Relaxed surfaces of LiTaO3 (Pnma)

Miller indices refer to the conventional cell with roughly a = 5.1 Å, b = 8.8 Å, c = 4.8 Å. A slab's termination, or an adsorbate's site, needn't be the most stable one. Unless it was free, the lattice is the bulk crystal's, which may come from another functional.

A (011) slab with OH added as an adsorbate (1 H, 8 Li, 25 O and 8 Ta atoms, net moment 1 μB), relaxed in r2SCAN with the first 23 atoms held:
42
Lattice="5.0761 0 0 0 9.7124 0 0 0 23.6013" pbc="T T F"
O 3.293 0.017 6.302
O 4.611 5.169 6.375
Li 0.015 6.939 6.497
O 1.388 7.666 7.655
O 1.085 2.852 7.755
Ta 2.81 9.013 7.813
Ta 4.797 4.203 7.856
O 3.551 2.699 8.04
O 4.035 7.469 8.088
Li 5.025 1.385 8.185
Li 2.485 6.326 8.644
O 1.405 0.191 8.882
O 1.074 5.087 8.959
O 4.053 9.708 9.213
Ta 2.232 3.397 9.28
O 3.533 4.87 9.289
Ta 0.289 8.256 9.287
O 2.002 7.669 10.232
O 0.51 3.015 10.371
Li 2.545 0.475 10.491
Li 0.007 4.992 10.61
O 3.048 2.451 10.73
O 4.54 7.51 10.869
O 1.012 0.577 11.798
Ta 4.792 2.044 11.821
Ta 2.803 6.937 11.829
O 1.481 5.466 12.006
O 3.629 0.358 12.119
O 3.959 5.305 12.222
Li 5.035 8.822 12.396
Li 2.541 4 12.719
O 1.482 7.755 12.945
O 1.042 2.724 13.064
Ta 2.28 1.206 13.247
O 3.639 2.573 13.338
Ta 0.238 6.159 13.402
O 3.955 7.522 13.429
O 2.108 0.246 14.733
O 4.722 4.919 14.73
Li 2.413 8.091 14.662
O 1.474 6.32 14.999
H 1.453 5.664 15.703

A (011) slab with OH added as an adsorbate (1 H, 8 Li, 25 O and 8 Ta atoms, net moment 1 μB), relaxed in r2SCAN with the first 23 atoms held:
42
Lattice="5.0761 0 0 0 9.7124 0 0 0 23.6013" pbc="T T F"
O 3.293 0.017 6.302
O 4.611 5.169 6.375
Li 0.015 6.939 6.497
O 1.388 7.666 7.655
O 1.085 2.852 7.755
Ta 2.81 9.013 7.813
Ta 4.797 4.203 7.856
O 3.551 2.699 8.04
O 4.035 7.469 8.088
Li 5.025 1.385 8.185
Li 2.485 6.326 8.644
O 1.405 0.191 8.882
O 1.074 5.087 8.959
O 4.053 9.708 9.213
Ta 2.232 3.397 9.28
O 3.533 4.87 9.289
Ta 0.289 8.256 9.287
O 2.002 7.669 10.232
O 0.51 3.015 10.371
Li 2.545 0.475 10.491
Li 0.007 4.992 10.61
O 3.048 2.451 10.73
O 4.54 7.51 10.869
O 0.994 0.594 11.801
Ta 4.766 2.066 11.815
Ta 2.809 6.904 11.813
O 1.536 5.473 11.882
O 3.609 0.38 12.138
O 4.023 5.303 12.257
Li 5.019 8.832 12.405
Li 2.49 4.129 13.036
O 1.458 7.684 13.042
O 0.995 2.753 13.073
Ta 2.255 1.267 13.236
O 3.614 2.616 13.345
Ta 0.265 6.153 13.398
O 3.932 7.541 13.4
O 1.686 5.202 14.446
Li 2.599 8.264 14.577
O 2.088 0.309 14.73
O 4.676 6.003 15.195
H 1.635 5.059 15.394

A (011) slab with OH added as an adsorbate (1 H, 8 Li, 25 O and 8 Ta atoms, net moment 1 μB), relaxed in r2SCAN with the first 23 atoms held:
42
Lattice="5.0761 0 0 0 9.7124 0 0 0 23.6013" pbc="T T F"
O 3.293 0.017 6.302
O 4.611 5.169 6.375
Li 0.015 6.939 6.497
O 1.388 7.666 7.655
O 1.085 2.852 7.755
Ta 2.81 9.013 7.813
Ta 4.797 4.203 7.856
O 3.551 2.699 8.04
O 4.035 7.469 8.088
Li 5.025 1.385 8.185
Li 2.485 6.326 8.644
O 1.405 0.191 8.882
O 1.074 5.087 8.959
O 4.053 9.708 9.213
Ta 2.232 3.397 9.28
O 3.533 4.87 9.289
Ta 0.289 8.256 9.287
O 2.002 7.669 10.232
O 0.51 3.015 10.371
Li 2.545 0.475 10.491
Li 0.007 4.992 10.61
O 3.048 2.451 10.73
O 4.54 7.51 10.869
O 0.996 0.604 11.818
Ta 4.768 2.076 11.824
Ta 2.809 6.907 11.814
O 1.504 5.467 11.876
O 3.615 0.385 12.146
O 4.001 5.288 12.219
Li 5.032 8.822 12.413
Li 2.489 4.127 13.028
O 1.478 7.673 13.032
O 1.005 2.776 13.08
Ta 2.26 1.265 13.246
O 3.617 2.622 13.351
Ta 0.253 6.094 13.39
O 3.977 7.506 13.406
O 1.943 5.55 14.437
Li 2.586 8.208 14.58
O 2.1 0.281 14.721
O 4.692 5.373 15.03
H 3.736 5.224 15.133

A (011) slab (8 Li, 24 O and 8 Ta atoms), relaxed in r2SCAN with the first 23 atoms held:
40
Lattice="5.0761 0 0 0 9.7124 0 0 0 23.6013" pbc="T T F"
O 3.293 0.017 6.302
O 4.611 5.169 6.375
Li 0.015 6.939 6.497
O 1.388 7.666 7.655
O 1.085 2.852 7.755
Ta 2.81 9.013 7.813
Ta 4.797 4.203 7.856
O 3.551 2.699 8.04
O 4.035 7.469 8.088
Li 5.025 1.385 8.185
Li 2.485 6.326 8.644
O 1.405 0.191 8.882
O 1.074 5.087 8.959
O 4.053 9.708 9.213
Ta 2.232 3.397 9.28
O 3.533 4.87 9.289
Ta 0.289 8.256 9.287
O 2.002 7.669 10.232
O 0.51 3.015 10.371
Li 2.545 0.475 10.491
Li 0.007 4.992 10.61
O 3.048 2.451 10.73
O 4.54 7.51 10.869
O 0.993 0.597 11.811
Ta 4.768 2.07 11.821
Ta 2.826 6.923 11.814
O 1.513 5.471 11.888
O 3.61 0.38 12.141
O 3.942 5.276 12.219
Li 5.02 8.852 12.451
Li 2.484 4.086 12.931
O 1.495 7.711 13.011
O 1.013 2.768 13.06
Ta 2.257 1.263 13.244
O 3.621 2.614 13.346
Ta 0.27 6.168 13.287
O 3.925 7.514 13.447
Li 2.551 8.238 14.605
O 2.071 0.297 14.725
O 0.756 5.45 14.797

A (011) slab (8 Li, 24 O and 8 Ta atoms), relaxed in HSE06+D4 with the first 23 atoms held:
40
Lattice="5.0761 0 0 0 9.7124 0 0 0 23.6013" pbc="T T F"
O 3.293 0.017 6.302
O 4.611 5.169 6.375
Li 0.015 6.939 6.497
O 1.388 7.666 7.655
O 1.085 2.852 7.755
Ta 2.81 9.013 7.813
Ta 4.797 4.203 7.856
O 3.551 2.699 8.04
O 4.035 7.469 8.088
Li 5.025 1.385 8.185
Li 2.485 6.326 8.644
O 1.405 0.191 8.882
O 1.074 5.087 8.959
O 4.053 9.708 9.213
Ta 2.232 3.397 9.28
O 3.533 4.87 9.289
Ta 0.289 8.256 9.287
O 2.002 7.669 10.232
O 0.51 3.015 10.371
Li 2.545 0.475 10.491
Li 0.007 4.992 10.61
O 3.048 2.451 10.73
O 4.54 7.51 10.869
O 0.998 0.598 11.811
Ta 4.773 2.067 11.813
Ta 2.824 6.923 11.807
O 1.514 5.474 11.89
O 3.618 0.391 12.128
O 3.94 5.289 12.203
Li 5.02 8.854 12.434
Li 2.492 4.075 12.864
O 1.016 2.761 13.047
O 1.495 7.706 13.002
Ta 2.263 1.269 13.229
O 3.624 2.621 13.317
Ta 0.266 6.173 13.277
O 3.92 7.519 13.422
Li 2.558 8.252 14.567
O 2.088 0.3 14.702
O 0.726 5.463 14.789

A (011) slab with OH added as an adsorbate (1 H, 8 Li, 25 O and 8 Ta atoms, net moment 1 μB), relaxed in HSE06+D4 with the first 23 atoms held:
42
Lattice="5.0761 0 0 0 9.7124 0 0 0 23.6013" pbc="T T F"
O 3.293 0.017 6.302
O 4.611 5.169 6.375
Li 0.015 6.939 6.497
O 1.388 7.666 7.655
O 1.085 2.852 7.755
Ta 2.81 9.013 7.813
Ta 4.797 4.203 7.856
O 3.551 2.699 8.04
O 4.035 7.469 8.088
Li 5.025 1.385 8.185
Li 2.485 6.326 8.644
O 1.405 0.191 8.882
O 1.074 5.087 8.959
O 4.053 9.708 9.213
Ta 2.232 3.397 9.28
O 3.533 4.87 9.289
Ta 0.289 8.256 9.287
O 2.002 7.669 10.232
O 0.51 3.015 10.371
Li 2.545 0.475 10.491
Li 0.007 4.992 10.61
O 3.048 2.451 10.73
O 4.54 7.51 10.869
O 0.996 0.595 11.795
Ta 4.766 2.064 11.806
Ta 2.809 6.905 11.805
O 1.534 5.481 11.881
O 3.616 0.392 12.124
O 4.021 5.317 12.244
Li 5.017 8.837 12.383
Li 2.479 4.134 13.038
O 1.452 7.684 13.029
O 0.989 2.738 13.064
Ta 2.256 1.27 13.217
O 3.608 2.625 13.316
Ta 0.262 6.167 13.377
O 3.919 7.547 13.374
O 1.63 5.18 14.428
Li 2.607 8.28 14.543
O 2.102 0.311 14.703
O 4.655 6.064 15.182
H 1.556 5.02 15.37

A (011) slab with H added as an adsorbate (1 H, 8 Li, 24 O and 8 Ta atoms, net moment 0.5 μB), relaxed in RPBE with the first 23 atoms held:
41
Lattice="5.1502 0 0 0 10.3609 0 0 0 23.7422" pbc="T T F"
O 3.19 0.237 6.198
O 4.972 5.831 6.371
Li 0.138 7.655 6.565
O 1.469 8.509 7.702
Ta 2.888 9.892 7.778
O 1.239 3.361 7.895
O 3.761 3.365 7.926
Ta 5.079 4.83 7.862
O 4.155 8.352 8.093
Li 0.035 1.853 8.166
Li 2.64 7.101 8.736
O 1.523 0.441 8.93
O 1.318 5.701 8.972
O 4.199 0.352 9.067
Ta 2.495 4.019 9.287
O 3.813 5.526 9.277
Ta 0.339 9.202 9.296
O 1.977 8.437 10.323
Li 2.811 1.028 10.506
O 3.433 3.001 10.628
O 0.858 3.737 10.614
Li 0.236 5.709 10.737
O 4.552 8.661 10.919
Ta 2.92 7.901 11.914
O 1.239 1.213 11.996
Ta 5.07 2.717 11.951
O 1.591 6.346 12.192
O 3.895 1.037 12.295
O 4.125 6.243 12.276
Li 0.059 9.963 12.509
Li 2.62 4.796 12.759
O 1.518 8.659 13.223
O 1.192 3.4 13.331
Ta 2.509 1.921 13.388
O 3.823 3.397 13.36
Ta 0.271 7.131 13.425
O 4.058 8.523 13.608
Li 2.706 9.487 14.578
O 2.406 0.935 14.898
O 0.469 6.255 15.124
H 0.41 5.291 15.236

A (011) slab (8 Li, 24 O and 8 Ta atoms), relaxed in RPBE with the first 23 atoms held:
40
Lattice="5.1502 0 0 0 10.3609 0 0 0 23.7422" pbc="T T F"
O 3.19 0.237 6.198
O 4.972 5.831 6.371
Li 0.138 7.655 6.565
O 1.469 8.509 7.702
Ta 2.888 9.892 7.778
O 1.239 3.361 7.895
O 3.761 3.365 7.926
Ta 5.079 4.83 7.862
O 4.155 8.352 8.093
Li 0.035 1.853 8.166
Li 2.64 7.101 8.736
O 1.523 0.441 8.93
O 1.318 5.701 8.972
O 4.199 0.352 9.067
Ta 2.495 4.019 9.287
O 3.813 5.526 9.277
Ta 0.339 9.202 9.296
O 1.977 8.437 10.323
Li 2.811 1.028 10.506
O 3.433 3.001 10.628
O 0.858 3.737 10.614
Li 0.236 5.709 10.737
O 4.552 8.661 10.919
Ta 2.914 7.896 11.947
O 1.238 1.212 11.969
Ta 5.072 2.719 11.957
O 1.624 6.385 12.177
O 3.894 1.038 12.271
O 4.098 6.297 12.312
Li 0.064 9.998 12.505
Li 2.611 4.888 13.078
O 1.581 8.746 13.152
O 1.189 3.375 13.317
O 3.818 3.378 13.349
Ta 2.506 1.91 13.382
Ta 0.313 7.206 13.465
O 4.044 8.59 13.54
Li 2.715 9.444 14.677
O 2.401 0.908 14.872
O 0.608 6.496 15.045
